Relaxed structures from a DFT study of ZrCl4 adsorbed on hydroxylated bixbyite In2O3(111), with 3.4 bridging OH per nm²

They can include metastable forms and reference structures, such as a clean host or a free molecule. Learned potentials proposed many of the starting structures, and made any amorphous part.

A slab (Cl4H12In48O78Zr), relaxed in r2SCAN+rVV10 with the first 49 atoms held:
143
Lattice="14.3236 0 0 -7.1618 12.4046 0 0 0 32" pbc="T T F"
H 4.276 0.312 5.001
H 11.913 3.546 5
H 5.291 8.563 5
H 0.086 6.326 5.257
H -1.729 9.163 5.256
H 1.632 9.319 5.257
O 4.125 0.157 5.938
O 12.12 3.493 5.937
O 5.232 8.755 5.94
O -0.043 6.332 6.211
O 1.694 9.202 6.211
O -1.659 9.272 6.21
O 3.449 5.996 6.622
O -3.696 6.417 6.621
O 0.241 12.394 6.621
O 8.838 3.029 6.812
O 5.363 3.233 6.812
O 7.277 6.14 6.812
O 10.528 0.131 6.859
O 2.008 3.218 6.858
O 8.942 9.053 6.859
In -1.904 5.331 7.169
In 3.492 8.091 7.17
In -1.595 11.385 7.169
In 3.666 1.933 7.328
In 7.031 1.986 7.265
In 10.812 2.209 7.328
In 9.084 5.096 7.264
In 5.364 5.319 7.264
In 7 8.26 7.328
In -0.003 8.269 7.389
In 1.7 5.216 7.525
In -3.497 8.32 7.525
In 1.79 11.269 7.525
In 0.347 2.245 7.673
In -5.394 10.978 7.673
In 5.04 11.583 7.672
O 1.87 0.644 7.817
O 12.826 1.298 7.816
O 6.782 10.46 7.818
O -0.257 4.351 8.133
O 3.517 10.007 8.134
O -3.268 10.448 8.133
O 5.279 0.783 8.196
O 11.002 4.181 8.196
O 5.197 7.437 8.195
O -1.653 7.294 8.305
O 1.667 7.327 8.305
O -0.021 10.185 8.306
O 7.333 2.202 9.348
O 5.464 4.929 9.32
O 8.72 5.173 9.336
O 3.479 2.357 9.508
O 7.461 8.203 9.515
O 10.543 1.826 9.551
O 1.931 4.899 9.681
O -3.876 8.281 9.703
O 1.955 11.659 9.697
O 0.294 2.028 9.834
O -5.553 11.13 9.834
O 5.244 11.647 9.841
In 2.055 0.872 10.129
In 12.549 1.347 10.149
In 6.887 10.182 10.149
In 5.406 1.292 10.196
In 10.503 4.03 10.209
In 5.576 7.064 10.204
In 0.002 4.151 10.309
In -3.568 10.323 10.335
In 3.552 10.331 10.337
In 7.163 4.103 10.376
In 3.808 4.238 10.436
In 0.228 10.524 10.374
In 1.767 6.958 10.474
In 8.911 6.969 10.454
In -2.053 7.392 10.488
In 8.782 1.181 10.562
O -0.299 6.254 10.776
O -1.925 3.383 10.935
O 5.185 9.046 10.911
O 1.766 9.11 10.911
O -1.55 9.557 10.899
O -3.276 12.382 10.896
O 6.898 0.041 11.149
O 10.833 5.911 11.123
O 3.756 6.441 11.079
O 5.59 3.026 11.373
O 8.903 3.245 11.4
O 6.996 6.004 11.369
O 12.677 0.944 12.281
O 1.643 1.009 12.264
O 7.204 10.486 12.266
O 3.32 4.1 12.438
O 9.012 7.467 12.44
O 0.276 3.958 12.475
O -3.916 10.17 12.48
O 3.598 10.669 12.493
O 9.06 0.736 12.684
O 1.509 6.973 12.734
O -1.875 7.596 12.783
In -0.326 6.044 12.982
In -1.661 3.065 13.096
In 2.127 9.046 13.09
In 5.396 9.429 13.081
In -1.866 9.641 13.119
In -3.755 12.369 13.057
In 0.039 0 13.181
In 7.094 0.235 13.326
In 3.509 6.072 13.312
In 10.648 6.327 13.333
In 10.951 0.172 13.432
In 5.176 3.246 13.44
In 7.293 6.301 13.45
In 1.891 2.962 13.468
In 8.989 2.981 13.496
In 8.74 9.274 13.459
O -1.874 11.673 13.53
O 3.878 8.115 13.672
O 0.457 10.189 13.7
O -1.991 5.048 13.768
O 7.02 2.298 13.887
O 8.964 5.045 13.873
O 5.467 5.284 13.871
O 3.662 1.861 14.008
O 10.919 2.251 13.994
O 6.917 8.31 14.015
O 5.596 11.456 14.328
O 0.039 1.952 14.378
O -5.466 11.428 14.371
O 2.206 4.802 14.649
O -4.302 7.964 14.691
H -0.098 1.948 15.332
H 5.55 11.331 15.282
H -5.388 11.565 15.322
H -3.883 8.149 15.535
O 0.111 12.278 15.479
H 2.108 4.97 15.591
Cl 2.954 11.233 15.631
Cl 1.482 8.03 15.802
Cl -1.808 9.41 15.782
Zr 0.538 10.318 15.814
H 7.266 0.651 16.042
Cl 0.462 10.605 18.186

A slab (Cl4H12In48O78Zr), relaxed in r2SCAN+rVV10 with the first 49 atoms held:
143
Lattice="14.3236 0 0 -7.1618 12.4046 0 0 0 32" pbc="T T F"
H 4.276 0.312 5.001
H 11.913 3.546 5
H 5.291 8.563 5
H 0.086 6.326 5.257
H -1.729 9.163 5.256
H 1.632 9.319 5.257
O 4.125 0.157 5.938
O 12.12 3.493 5.937
O 5.232 8.755 5.94
O -0.043 6.332 6.211
O 1.694 9.202 6.211
O -1.659 9.272 6.21
O 3.449 5.996 6.622
O -3.696 6.417 6.621
O 0.241 12.394 6.621
O 8.838 3.029 6.812
O 5.363 3.233 6.812
O 7.277 6.14 6.812
O 10.528 0.131 6.859
O 2.008 3.218 6.858
O 8.942 9.053 6.859
In -1.904 5.331 7.169
In 3.492 8.091 7.17
In -1.595 11.385 7.169
In 3.666 1.933 7.328
In 7.031 1.986 7.265
In 10.812 2.209 7.328
In 9.084 5.096 7.264
In 5.364 5.319 7.264
In 7 8.26 7.328
In -0.003 8.269 7.389
In 1.7 5.216 7.525
In -3.497 8.32 7.525
In 1.79 11.269 7.525
In 0.347 2.245 7.673
In -5.394 10.978 7.673
In 5.04 11.583 7.672
O 1.87 0.644 7.817
O 12.826 1.298 7.816
O 6.782 10.46 7.818
O -0.257 4.351 8.133
O 3.517 10.007 8.134
O -3.268 10.448 8.133
O 5.279 0.783 8.196
O 11.002 4.181 8.196
O 5.197 7.437 8.195
O -1.653 7.294 8.305
O 1.667 7.327 8.305
O -0.021 10.185 8.306
O 7.319 2.278 9.316
O 5.486 4.96 9.332
O 8.746 5.25 9.342
O 10.546 1.841 9.505
O 3.479 2.35 9.523
O 7.464 8.226 9.547
O 1.922 4.899 9.703
O -3.914 8.275 9.693
O 1.954 11.632 9.68
O 0.297 2.025 9.844
O -5.55 11.119 9.85
O 5.236 11.647 9.837
In 12.535 1.341 10.143
In 6.858 10.202 10.126
In 2.053 0.869 10.162
In 5.413 1.306 10.199
In 10.505 4.045 10.199
In 5.578 7.079 10.207
In 0.002 4.151 10.34
In -3.561 10.317 10.324
In 3.541 10.321 10.333
In 8.752 1.193 10.421
In 7.185 4.157 10.381
In -2.063 7.335 10.37
In 3.829 4.231 10.453
In 1.79 6.928 10.496
In 8.908 7.012 10.537
In 0.264 10.466 10.473
O 1.877 9.012 10.807
O -1.927 3.375 10.901
O -0.345 6.269 10.887
O 5.186 9.05 10.927
O -1.619 9.392 10.876
O -3.265 12.366 10.922
O 6.866 0.052 11.067
O 3.797 6.404 11.108
O 10.835 5.966 11.151
O 5.617 3.061 11.366
O 8.908 3.344 11.371
O 7.064 6.097 11.401
O 12.636 0.919 12.281
O 1.641 0.959 12.306
O 7.138 10.534 12.256
O 9.141 0.856 12.413
O 3.338 4.046 12.438
O 0.279 3.914 12.508
O -3.853 10.187 12.53
O 3.562 10.648 12.512
O 9.175 7.513 12.633
O 0.363 10.289 12.71
O 1.544 6.926 12.755
In -1.714 9.758 13.026
In -1.691 2.982 13.067
In -0.269 5.97 13.118
In 2.033 9.052 13.069
In 5.303 9.425 13.088
In -3.692 12.384 13.079
In 14.299 0.026 13.225
In 7.341 0.051 13.282
In 3.518 6.04 13.33
In 10.55 6.062 13.344
In 8.64 9.406 13.303
In 8.943 2.881 13.443
In 5.214 3.161 13.449
In 10.807 0.156 13.475
In 1.91 2.947 13.5
O -2.076 4.968 13.53
In 7.23 6.287 13.501
O -1.523 7.735 13.66
O 3.807 8.118 13.736
O -1.781 11.774 13.701
O 7.025 2.126 13.847
O 8.829 4.957 13.863
O 5.47 5.228 13.866
O 3.659 1.836 14.041
O 10.886 2.244 14.014
O 6.919 8.334 13.961
O 0.018 1.931 14.405
O -5.543 11.362 14.387
O 5.458 11.454 14.39
O 2.45 4.689 14.719
O 1.872 12.101 14.691
H -1.939 10.821 15.232
H 5.515 11.332 15.345
H -5.473 11.395 15.348
H -0.142 1.952 15.355
O -2.062 9.859 15.379
H 1.791 11.51 15.446
H 1.955 5.026 15.472
Cl 0.999 8.95 15.564
Cl -3.848 7.187 15.68
Cl -0.239 5.774 15.8
Zr -1.412 8.049 15.751
Cl -1.509 8.075 18.135

A slab (Cl4H12In48O78Zr), relaxed in r2SCAN+rVV10 with the first 49 atoms held:
143
Lattice="14.3236 0 0 -7.1618 12.4046 0 0 0 32" pbc="T T F"
H 4.276 0.312 5.001
H 11.913 3.546 5
H 5.291 8.563 5
H 0.086 6.326 5.257
H -1.729 9.163 5.256
H 1.632 9.319 5.257
O 4.125 0.157 5.938
O 12.12 3.493 5.937
O 5.232 8.755 5.94
O -0.043 6.332 6.211
O 1.694 9.202 6.211
O -1.659 9.272 6.21
O 3.449 5.996 6.622
O -3.696 6.417 6.621
O 0.241 12.394 6.621
O 8.838 3.029 6.812
O 5.363 3.233 6.812
O 7.277 6.14 6.812
O 10.528 0.131 6.859
O 2.008 3.218 6.858
O 8.942 9.053 6.859
In -1.904 5.331 7.169
In 3.492 8.091 7.17
In -1.595 11.385 7.169
In 3.666 1.933 7.328
In 7.031 1.986 7.265
In 10.812 2.209 7.328
In 9.084 5.096 7.264
In 5.364 5.319 7.264
In 7 8.26 7.328
In -0.003 8.269 7.389
In 1.7 5.216 7.525
In -3.497 8.32 7.525
In 1.79 11.269 7.525
In 0.347 2.245 7.673
In -5.394 10.978 7.673
In 5.04 11.583 7.672
O 1.87 0.644 7.817
O 12.826 1.298 7.816
O 6.782 10.46 7.818
O -0.257 4.351 8.133
O 3.517 10.007 8.134
O -3.268 10.448 8.133
O 5.279 0.783 8.196
O 11.002 4.181 8.196
O 5.197 7.437 8.195
O -1.653 7.294 8.305
O 1.667 7.327 8.305
O -0.021 10.185 8.306
O 7.319 2.23 9.334
O 5.449 4.945 9.323
O 8.708 5.185 9.329
O 10.549 1.824 9.541
O 3.475 2.344 9.524
O 7.444 8.215 9.527
O 1.952 4.884 9.678
O -3.907 8.276 9.69
O 1.945 11.65 9.713
O 0.308 2.032 9.831
O 5.251 11.649 9.85
O -5.545 11.13 9.855
In 12.565 1.365 10.112
In 2.062 0.865 10.162
In 5.391 1.314 10.195
In 10.496 4.032 10.203
In 5.566 7.067 10.207
In 6.889 10.185 10.178
In 0.011 4.15 10.305
In -3.557 10.321 10.332
In 3.566 10.322 10.308
In 7.157 4.121 10.37
In 8.76 1.19 10.51
In 3.818 4.23 10.464
In 1.785 6.928 10.452
In 8.898 6.976 10.461
In -2.07 7.372 10.455
In 0.25 10.491 10.463
O -0.281 6.246 10.755
O 1.886 9.031 10.78
O -1.598 9.534 10.807
O -1.924 3.391 10.928
O 5.183 9.041 10.946
O -3.251 12.379 10.97
O 6.851 0.089 11.138
O 10.8 5.903 11.115
O 3.761 6.439 11.13
O 5.579 3.062 11.369
O 8.894 3.25 11.377
O 6.996 6.018 11.374
O 12.748 0.972 12.238
O 1.638 0.987 12.283
O 7.17 10.485 12.313
O 0.283 3.964 12.474
O 3.317 4.104 12.463
O 9.003 7.496 12.454
O -3.806 10.19 12.53
O 3.598 10.679 12.512
O 9.128 0.745 12.598
O -1.91 7.548 12.677
O 1.47 6.998 12.793
O 0.348 10.294 12.752
In -0.357 6.047 12.958
In 2.047 9.089 12.957
In -1.742 9.592 13.044
In -1.643 3.091 13.091
In 5.355 9.396 13.108
In -3.736 12.32 13.11
In 11.026 0.24 13.239
In -7.123 12.398 13.223
In 7.214 0.091 13.257
In 3.484 6.077 13.338
In 10.645 6.341 13.326
In 1.898 2.944 13.457
In 8.977 2.974 13.463
In 5.212 3.21 13.454
In 7.283 6.302 13.453
In 8.77 9.287 13.5
O 7.046 2.186 13.795
O -2.002 5.05 13.778
O 3.744 8.172 13.763
O 3.677 1.827 13.947
O 8.957 5.043 13.855
O 5.457 5.272 13.879
O 10.928 2.251 13.965
O 6.898 8.307 14.028
O -1.847 11.614 14.02
O 0.034 1.953 14.382
O -5.505 11.406 14.353
O 5.45 11.534 14.38
O 2.182 4.786 14.681
O -4.206 8.023 14.675
H -0.077 1.963 15.34
H -5.252 11.434 15.294
H 5.482 11.483 15.342
O 0.517 11.92 15.296
Cl -0.951 8.944 15.403
H -3.759 8.285 15.487
H 2.259 4.81 15.639
H 8.198 0.095 15.863
Zr -1.402 11.488 16.133
Cl 5.387 1.367 16.679
Cl -3.693 10.746 16.697
Cl -0.313 10.872 18.164

A slab (Cl4H12In48O78Zr), relaxed in r2SCAN+rVV10 with the first 49 atoms held:
143
Lattice="14.3236 0 0 -7.1618 12.4046 0 0 0 32" pbc="T T F"
H 4.276 0.312 5.001
H 11.913 3.546 5
H 5.291 8.563 5
H 0.086 6.326 5.257
H -1.729 9.163 5.256
H 1.632 9.319 5.257
O 4.125 0.157 5.938
O 12.12 3.493 5.937
O 5.232 8.755 5.94
O -0.043 6.332 6.211
O 1.694 9.202 6.211
O -1.659 9.272 6.21
O 3.449 5.996 6.622
O -3.696 6.417 6.621
O 0.241 12.394 6.621
O 8.838 3.029 6.812
O 5.363 3.233 6.812
O 7.277 6.14 6.812
O 10.528 0.131 6.859
O 2.008 3.218 6.858
O 8.942 9.053 6.859
In -1.904 5.331 7.169
In 3.492 8.091 7.17
In -1.595 11.385 7.169
In 3.666 1.933 7.328
In 7.031 1.986 7.265
In 10.812 2.209 7.328
In 9.084 5.096 7.264
In 5.364 5.319 7.264
In 7 8.26 7.328
In -0.003 8.269 7.389
In 1.7 5.216 7.525
In -3.497 8.32 7.525
In 1.79 11.269 7.525
In 0.347 2.245 7.673
In -5.394 10.978 7.673
In 5.04 11.583 7.672
O 1.87 0.644 7.817
O 12.826 1.298 7.816
O 6.782 10.46 7.818
O -0.257 4.351 8.133
O 3.517 10.007 8.134
O -3.268 10.448 8.133
O 5.279 0.783 8.196
O 11.002 4.181 8.196
O 5.197 7.437 8.195
O -1.653 7.294 8.305
O 1.667 7.327 8.305
O -0.021 10.185 8.306
O 7.307 2.266 9.313
O 5.463 4.957 9.327
O 8.727 5.229 9.329
O 10.557 1.837 9.513
O 3.48 2.348 9.53
O 7.44 8.202 9.54
O 1.95 4.892 9.692
O -3.905 8.285 9.689
O 1.958 11.651 9.686
O 0.292 2.013 9.846
O -5.56 11.134 9.849
O 5.242 11.623 9.86
In 6.888 10.183 10.146
In 2.054 0.868 10.171
In 5.408 1.307 10.204
In 12.532 1.331 10.175
In 10.514 4.057 10.21
In 5.578 7.059 10.21
In -0.004 4.144 10.307
In -3.57 10.334 10.32
In 3.529 10.312 10.321
In 7.177 4.13 10.353
In 3.826 4.221 10.449
In 1.779 6.958 10.438
In 8.76 1.209 10.451
In 8.927 6.995 10.462
In -2.032 7.403 10.465
In 0.252 10.517 10.458
O -0.284 6.245 10.799
O 1.884 9.033 10.814
O -1.617 9.529 10.768
O -1.936 3.374 10.949
O 5.182 9.039 10.932
O -3.268 12.392 10.944
O 6.881 0.119 11.107
O 10.852 5.953 11.133
O 3.773 6.411 11.125
O 8.897 3.313 11.349
O 5.599 3.081 11.384
O 6.998 6.001 11.403
O 1.656 0.945 12.327
O 12.656 0.892 12.3
O 7.223 10.432 12.317
O 0.296 3.914 12.441
O 9.165 0.849 12.452
O 3.377 4.031 12.487
O 9.009 7.497 12.48
O -3.856 10.197 12.503
O 0.324 10.328 12.65
O 3.532 10.555 12.571
O 1.537 7.025 12.709
O -1.814 7.63 12.82
In -0.264 6.018 13.014
In 5.358 9.509 13.018
In -1.722 9.703 12.983
In -1.665 3.035 13.105
In 1.975 9.123 13.116
In -3.658 12.344 13.115
In 3.341 5.993 13.241
In 7.162 12.383 13.232
In 7.32 0.042 13.32
In -3.57 6.364 13.329
In 9.031 2.899 13.425
In 7.492 6.186 13.421
In 10.821 0.144 13.521
In 1.874 2.896 13.466
In 5.23 3.182 13.464
In 8.791 9.303 13.487
O 7.058 2.198 13.839
O -1.932 5.043 13.769
O 9.144 4.98 13.772
O -1.786 11.646 13.776
O 4.032 7.959 13.939
O 3.673 1.851 14.045
O 10.944 2.235 14.036
O 5.423 5.456 14.027
O 6.759 8.206 14.018
O 0.024 1.924 14.395
O -5.53 11.354 14.424
O 5.461 11.437 14.351
O 1.899 4.84 14.537
O -4.144 8.108 14.709
O 1.866 12.068 14.7
H -0.129 1.943 15.347
H 5.487 11.106 15.268
Zr 5.341 7.26 15.371
Cl 1.07 8.863 15.361
H -5.486 11.435 15.384
H 1.785 11.399 15.39
H 2.07 4.977 15.478
H -4.381 7.883 15.616
Cl 7.492 6.293 16.214
Cl 5.367 9.343 16.677
Cl 3.762 6.115 16.798

A slab (Cl4H12In48O78Zr), relaxed in r2SCAN+rVV10 with the first 49 atoms held:
143
Lattice="14.3236 0 0 -7.1618 12.4046 0 0 0 32" pbc="T T F"
H 4.276 0.312 5.001
H 11.913 3.546 5
H 5.291 8.563 5
H 0.086 6.326 5.257
H -1.729 9.163 5.256
H 1.632 9.319 5.257
O 4.125 0.157 5.938
O 12.12 3.493 5.937
O 5.232 8.755 5.94
O -0.043 6.332 6.211
O 1.694 9.202 6.211
O -1.659 9.272 6.21
O 3.449 5.996 6.622
O -3.696 6.417 6.621
O 0.241 12.394 6.621
O 8.838 3.029 6.812
O 5.363 3.233 6.812
O 7.277 6.14 6.812
O 10.528 0.131 6.859
O 2.008 3.218 6.858
O 8.942 9.053 6.859
In -1.904 5.331 7.169
In 3.492 8.091 7.17
In -1.595 11.385 7.169
In 3.666 1.933 7.328
In 7.031 1.986 7.265
In 10.812 2.209 7.328
In 9.084 5.096 7.264
In 5.364 5.319 7.264
In 7 8.26 7.328
In -0.003 8.269 7.389
In 1.7 5.216 7.525
In -3.497 8.32 7.525
In 1.79 11.269 7.525
In 0.347 2.245 7.673
In -5.394 10.978 7.673
In 5.04 11.583 7.672
O 1.87 0.644 7.817
O 12.826 1.298 7.816
O 6.782 10.46 7.818
O -0.257 4.351 8.133
O 3.517 10.007 8.134
O -3.268 10.448 8.133
O 5.279 0.783 8.196
O 11.002 4.181 8.196
O 5.197 7.437 8.195
O -1.653 7.294 8.305
O 1.667 7.327 8.305
O -0.021 10.185 8.306
O 7.296 2.253 9.328
O 5.427 4.943 9.329
O 8.703 5.195 9.313
O 10.546 1.84 9.53
O 3.496 2.343 9.54
O 7.449 8.225 9.513
O 1.935 4.882 9.689
O -3.912 8.275 9.685
O 1.946 11.648 9.693
O 0.295 2.023 9.849
O 5.268 11.652 9.845
O -5.529 11.133 9.861
In 2.057 0.875 10.146
In 5.417 1.303 10.211
In 12.541 1.345 10.171
In 10.482 4.03 10.203
In 5.549 7.077 10.21
In 6.9 10.188 10.175
In -0.007 4.147 10.32
In -3.537 10.306 10.32
In 3.571 10.33 10.307
In 7.154 4.151 10.354
In 0.242 10.467 10.439
In 8.751 1.203 10.451
In 3.798 4.234 10.463
In 1.762 6.945 10.466
In 8.892 6.982 10.451
In -2.077 7.365 10.457
O -0.286 6.241 10.768
O 1.892 9.037 10.8
O -1.607 9.521 10.812
O -1.94 3.38 10.944
O 5.204 9.041 10.949
O -3.261 12.373 10.933
O 6.881 0.064 11.126
O 10.775 5.9 11.106
O 3.739 6.422 11.134
O 7.002 6.049 11.349
O 5.623 3.061 11.404
O 8.851 3.308 11.384
O 1.674 1.04 12.317
O 12.674 0.963 12.326
O 7.219 10.515 12.3
O 3.622 10.704 12.44
O 9.14 0.91 12.49
O 0.254 3.968 12.504
O 3.324 4.053 12.482
O 9.002 7.513 12.453
O -1.951 7.522 12.647
O -3.75 10.185 12.57
O 0.304 10.224 12.705
O 1.457 7.02 12.821
In -0.384 6.064 12.984
In 2.077 9.17 13.017
In -3.756 12.29 13.018
In -1.703 3.065 13.115
In 5.362 9.446 13.105
In -1.73 9.554 13.116
In 0.015 0.012 13.231
In 0.296 12.3 13.24
In 3.432 6.132 13.33
In 10.623 6.319 13.319
In 5.217 3.395 13.423
In 7.293 6.372 13.426
In 10.875 0.175 13.465
In 8.95 2.939 13.464
In 1.866 2.963 13.487
In 8.784 9.3 13.52
O -2.035 5.035 13.777
O 8.887 5.014 13.841
O 5.435 5.429 13.773
O 3.756 8.211 13.77
O -1.752 11.91 13.939
O 3.837 1.748 14.02
O 6.883 1.964 14.025
O 10.881 2.255 14.046
O 6.911 8.361 14.036
O -5.476 11.418 14.349
O 0.091 1.939 14.425
O 5.481 11.465 14.396
O 2.018 11.616 14.531
O 2.208 4.761 14.708
O -4.227 7.987 14.7
Cl -1.025 8.884 15.349
H 5.54 11.324 15.348
H -5.202 11.606 15.266
Zr 5.363 0.991 15.369
H 0 1.934 15.385
H -3.617 8.249 15.4
H 1.812 11.696 15.472
H 2.51 4.674 15.619
Cl 5.129 3.337 16.216
Cl -3.612 12.374 16.68
Cl 7.152 0.193 16.787
